Relaxed structures: Fd-3m LiGa(100) on Pca21 PtGeSe(010)

2 cells of LiGa(100) on 1 of PtGeSe(010), with [010] along [001]; the film is strained by −1.7% and −2.1% in the plane and +1.9% along its normal. The learned potential PET-MAD placed the film on the substrate, for up to three pairs of terminations. DFT then relaxed up to 6 Å on each side of the interface, with the rest of the substrate held and the rest of the film rigid, and the same atoms of each slab alone.

The interface (16 Ga, 16 Ge, 16 Li, 16 Pt and 16 Se atoms), relaxed in r2SCAN+rVV10:
80
Lattice="6.0099 0 0 0 6.0374 0 0 0 50.4" pbc="T T F"
Se 0.707 3.715 7.141
Se 3.711 5.343 7.142
Pt 2.983 3.028 8.02
Pt 5.991 6.031 8.018
Ge 2.283 0.704 8.554
Ge 5.288 2.317 8.554
Ge 2.249 3.743 10.199
Ge 5.253 5.313 10.196
Pt 6.002 3.059 10.852
Pt 2.996 5.999 10.852
Se 0.676 0.713 11.597
Se 3.685 2.306 11.598
Se 0.693 3.721 13.274
Se 3.698 5.335 13.274
Pt 0.022 0.053 14.026
Pt 3.027 2.965 14.026
Ge 2.297 0.715 14.727
Ge 5.302 2.304 14.727
Ge 2.297 3.734 16.251
Ge 5.302 5.322 16.251
Pt 0.022 3.072 16.952
Pt 3.027 5.984 16.952
Se 0.693 0.702 17.704
Se 3.698 2.316 17.704
Se 0.693 3.721 19.367
Se 3.698 5.335 19.367
Pt 0.022 0.053 20.118
Pt 3.027 2.965 20.118
Ge 2.297 0.715 20.819
Ge 5.302 2.304 20.819
Ge 2.297 3.734 22.344
Ge 5.302 5.322 22.344
Pt 0.022 3.072 23.045
Pt 3.027 5.984 23.045
Se 0.693 0.702 23.797
Se 3.698 2.316 23.797
Se 0.7 3.716 25.45
Se 3.696 5.338 25.446
Pt 0.022 0.052 26.176
Pt 3.03 2.973 26.22
Ge 2.301 0.717 26.898
Ge 5.31 2.304 26.903
Ge 5.326 5.317 28.38
Ge 2.317 3.738 28.488
Pt 0.066 3.058 29.178
Pt 3.034 5.981 29.181
Se 0.696 0.687 29.856
Se 3.767 2.288 29.916
Li 4.668 4.6 30.657
Ga 0.719 3.55 31.72
Ga 2.658 5.677 31.788
Li 5.369 0.96 31.998
Li 3.278 2.946 32.189
Ga 1.627 1.52 33.335
Ga 4.808 4.635 33.335
Li 1.635 4.617 33.78
Li 3.41 0.294 34.682
Li 5.99 2.865 34.735
Ga 0.08 0.183 34.925
Ga 3.269 3.029 34.892
Li 1.701 1.585 36.449
Li 4.694 4.608 36.449
Ga 1.699 4.609 36.459
Ga 4.679 1.598 36.592
Li 0.189 0.08 38.133
Ga 3.195 0.08 38.114
Ga 0.19 3.099 38.114
Li 3.194 3.099 38.133
Ga 1.694 1.589 39.686
Li 4.698 1.591 39.738
Li 1.693 4.609 39.738
Ga 4.699 4.608 39.686
Ga 0.193 0.081 41.333
Li 3.196 0.08 41.309
Li 0.191 3.099 41.309
Ga 3.198 3.1 41.333
Ga 4.699 1.589 42.874
Ga 1.694 4.608 42.874
Li 1.693 1.593 43.329
Li 4.697 4.612 43.329

The strained slab of Fd-3m LiGa(100) alone (16 Ga and 16 Li atoms), relaxed in r2SCAN+rVV10:
32
Lattice="6.0099 0 0 0 6.0374 0 0 0 25.6" pbc="T T F"
Li 0.176 0.1 6.729
Li 3.181 3.119 6.729
Ga 3.182 0.099 7.218
Ga 0.177 3.118 7.218
Ga 1.679 1.608 8.767
Li 4.684 1.608 8.775
Li 1.679 4.627 8.775
Ga 4.684 4.627 8.767
Li 3.181 0.099 10.347
Li 0.176 3.118 10.347
Ga 0.176 0.099 10.406
Ga 3.181 3.117 10.406
Li 1.678 1.608 11.989
Ga 4.684 1.608 11.979
Ga 1.678 4.627 11.979
Li 4.683 4.627 11.989
Li 0.175 0.099 13.597
Ga 3.181 0.098 13.578
Ga 0.176 3.117 13.578
Li 3.18 3.117 13.597
Ga 1.68 1.607 15.15
Li 4.684 1.609 15.202
Li 1.679 4.627 15.202
Ga 4.685 4.626 15.15
Ga 0.179 0.099 16.796
Li 3.182 0.098 16.773
Li 0.177 3.117 16.773
Ga 3.184 3.118 16.796
Ga 4.685 1.608 18.338
Ga 1.68 4.626 18.338
Li 1.679 1.611 18.793
Li 4.684 4.63 18.793
